Relaxed structures from a DFT study of these cases:
- bulk polar (Pca21) Hf0.5Zr0.5O2; ordered alloy, stress-free
- bulk CsCl-type CoAl; stress-free
- a shorted capacitor of polar (Pca21) Hf0.5Zr0.5O2 (001) between CoAl(110) electrodes; 8 cation planes thick, ordered alloy, CsCl-type CoAl strained to fit the film, abrupt single-domain model

They can include metastable forms, forms that only their symmetry keeps from distorting, and reference structures, such as a clean host or a free molecule. Many lattices were held, and may come from another functional. Learned potentials proposed many of the starting structures, and made any amorphous part.

A periodic stack of film and electrode (40 Al, 40 Co, 24 Hf, 96 O and 24 Zr atoms), relaxed in r2SCAN+rVV10 with its third lattice vector free:
224
Lattice="5.2453 0 0 0.0046 15.1053 0 0.6998 3.2847 31.128" pbc="T T T"
Hf 5.008 4.973 0.051
Hf 5.009 14.974 0.106
Zr 2.375 7.627 0.171
O 0.678 1.607 0.634
O 3.269 10.919 0.564
O 0.62 11.639 0.596
O 3.276 0.921 0.678
O 3.279 5.93 0.738
O 0.627 6.622 0.79
O 3.962 3.525 1.183
O 1.317 3.976 1.202
O 3.961 8.593 1.298
O 1.285 9.054 1.283
O 3.938 13.588 1.262
O 1.31 14.039 1.264
Hf 0.114 2.598 2.508
Zr 2.724 4.94 2.547
Hf 0.114 12.647 2.526
Hf 0.103 7.639 2.602
Zr 2.743 9.995 2.554
Zr 2.729 15.008 2.568
O 4.528 0.861 3.148
O 1.895 11.722 3.138
O 1.871 1.634 3.165
O 4.502 5.911 3.222
O 1.891 6.684 3.189
O 4.52 10.944 3.188
O 3.814 3.539 3.747
O 1.16 3.974 3.759
O 3.814 8.6 3.809
O 1.183 9.026 3.807
O 3.825 13.618 3.78
O 1.172 14.035 3.78
Zr 2.388 2.586 5.065
Hf 5.012 4.922 5.065
Zr 2.395 7.628 5.101
Hf 5.018 9.957 5.089
Zr 2.401 12.659 5.079
Hf 5.025 14.988 5.06
O 3.235 0.836 5.646
O 0.607 1.616 5.692
O 3.237 5.875 5.684
O 0.605 6.656 5.705
O 3.237 10.912 5.678
O 0.613 11.693 5.694
O 3.951 3.538 6.294
O 1.307 3.974 6.298
O 3.954 8.58 6.333
O 1.306 9.012 6.332
O 3.96 13.616 6.307
O 1.314 14.045 6.303
Hf 5.358 2.603 7.579
Zr 2.735 4.94 7.596
Hf 5.364 7.638 7.61
Zr 2.743 9.967 7.62
Hf 5.363 12.667 7.588
Zr 2.74 15.005 7.592
O 1.897 1.654 8.173
O 4.528 5.896 8.211
O 1.902 6.691 8.192
O 4.534 10.928 8.212
O 1.904 11.725 8.18
O 4.529 15.969 8.199
O 3.825 3.548 8.823
O 1.176 3.981 8.828
O 3.828 13.615 8.828
O 1.185 14.051 8.825
O 3.833 8.577 8.858
O 1.186 9.019 8.859
Zr 2.394 2.598 10.104
Hf 5.016 4.935 10.106
Zr 2.389 7.631 10.144
Hf 5.012 9.951 10.133
Zr 2.399 12.643 10.117
Hf 5.02 14.984 10.094
O 0.598 1.63 10.704
O 3.219 5.859 10.683
O 0.589 6.685 10.707
O 3.215 10.879 10.678
O 0.588 11.714 10.696
O 3.229 15.935 10.677
O 3.943 3.543 11.346
O 1.3 14.048 11.343
O 1.307 3.985 11.352
O 3.938 8.567 11.391
O 1.293 9.028 11.391
O 3.956 13.607 11.352
Hf 5.36 2.601 12.585
Zr 2.747 4.966 12.634
Hf 5.374 12.642 12.617
Zr 2.736 14.998 12.595
Hf 5.376 7.648 12.651
Zr 2.756 9.96 12.672
O 4.592 5.839 13.141
O 1.952 6.752 13.132
O 4.588 10.858 13.141
O 1.966 11.782 13.1
O 1.916 1.676 13.161
O 4.547 15.94 13.184
O 3.855 3.508 13.873
O 1.182 3.985 13.87
O 3.876 8.55 13.935
O 1.22 9.028 13.936
O 3.833 13.6 13.866
O 1.21 14.079 13.869
Zr 2.371 2.608 15.072
Hf 4.99 4.935 15.096
Zr 2.376 12.637 15.108
Hf 4.983 14.968 15.063
Zr 2.4 7.611 15.174
Hf 5.017 9.975 15.164
O 3.116 5.715 15.39
O 0.491 11.866 15.394
O 0.512 6.743 15.54
O 3.128 10.803 15.459
O 3.179 15.924 15.595
O 0.551 16.751 15.613
O 1.203 3.966 16.416
O 3.857 13.625 16.413
O 1.197 14.131 16.437
O 3.845 3.482 16.452
O 3.936 8.534 16.464
O 1.287 9.069 16.461
Hf 5.333 12.634 17.447
Hf 5.331 2.48 17.483
Zr 2.683 4.97 17.483
O 2.176 6.94 17.541
O 4.797 10.693 17.507
Zr 2.702 15.082 17.532
Hf 5.419 7.603 17.563
Zr 2.788 9.999 17.589
O 2.016 11.912 17.688
O 4.604 5.735 17.775
O 4.58 15.802 17.982
O 1.961 16.906 17.989
Al 5.406 10.508 19.32
Al 2.804 7.111 19.357
Co 1.748 12.471 19.64
Co 4.371 5.121 19.706
Co 1.79 16.322 19.924
Co 4.414 16.376 19.911
Al 3.078 3.183 19.991
Al 0.463 14.411 19.992
Co 1.78 5.085 20.061
Co 4.226 8.73 20.113
Co 1.603 8.909 20.115
Co 4.415 12.525 20.069
Al 0.461 3.23 20.168
Al 3.078 14.36 20.209
Al 5.641 6.956 20.321
Al 3.019 10.681 20.347
Al 3.067 5.069 22
Al 5.697 12.55 22.018
Al 3.074 16.355 22.023
Al 5.695 16.363 22.024
Co 1.767 3.148 22.115
Co 4.364 3.149 22.092
Al 5.677 5.058 22.079
Al 3.064 12.564 22.129
Co 1.74 14.467 22.136
Co 4.4 14.462 22.144
Co 1.754 6.938 22.213
Co 4.324 6.935 22.235
Al 3.017 8.812 22.164
Al 5.639 8.82 22.16
Co 1.707 10.695 22.279
Co 4.377 10.694 22.251
Al 5.683 3.15 24.146
Al 3.056 3.15 24.121
Co 1.742 5.043 24.122
Co 4.365 5.035 24.108
Co 1.755 16.363 24.117
Co 4.374 16.367 24.113
Al 3.046 6.938 24.249
Al 5.669 6.932 24.226
Co 1.739 12.599 24.182
Co 4.376 12.592 24.198
Al 3.066 14.48 24.162
Al 5.682 14.482 24.171
Co 1.73 8.815 24.269
Co 4.357 8.818 24.268
Al 3.051 10.7 24.272
Al 5.671 10.7 24.277
Co 4.342 3.15 26.139
Co 1.768 3.153 26.146
Al 3.055 5.043 26.108
Al 5.672 5.033 26.204
Al 3.053 12.6 26.239
Co 1.747 14.502 26.198
Co 4.369 14.5 26.201
Al 3.061 16.384 26.186
Al 5.681 16.392 26.176
Co 1.729 6.923 26.29
Co 4.364 6.924 26.289
Al 3.051 8.817 26.338
Co 1.715 10.704 26.322
Co 4.39 10.708 26.322
Al 5.681 12.609 26.253
Al 5.67 8.803 26.352
Al 5.673 3.209 28.126
Co 1.89 4.943 28.111
Co 4.214 4.944 28.125
Co 1.728 12.701 28.232
Co 4.378 12.704 28.217
Co 1.759 16.392 28.173
Co 4.352 16.387 28.186
Al 3.061 10.747 28.275
Al 3.052 14.52 28.282
Al 5.681 14.569 28.287
Al 3.047 6.978 28.377
Co 1.704 8.9 28.353
Co 4.409 8.892 28.362
Al 5.665 6.731 28.479
Al 3.05 3.142 28.946
Al 5.676 10.785 28.87
O 1.715 7.386 29.739
O 4.353 7.395 29.757
O 1.638 11.778 29.946
O 4.364 11.774 29.906
O 1.74 17.298 29.905
O 4.301 17.296 29.937
Zr 3.097 5.864 31.095
Hf 5.706 13.161 31.096
Zr 3.077 15.949 31.099
